Relaxed crystal structures

KNaTi2O4 (R-3m), relaxed in r2SCAN:
{"group": "R-3m", "cell": {"a": 3.06, "c": 34.274}, "sites": [["Na", "3a", 0, 0, 0], ["K", "3b", 0, 0, 0.5], ["Ti", "6c", 0, 0, 0.2552], ["O", "6c", 0, 0, 0.1095], ["O", "6c", 0, 0, 0.3795]]}
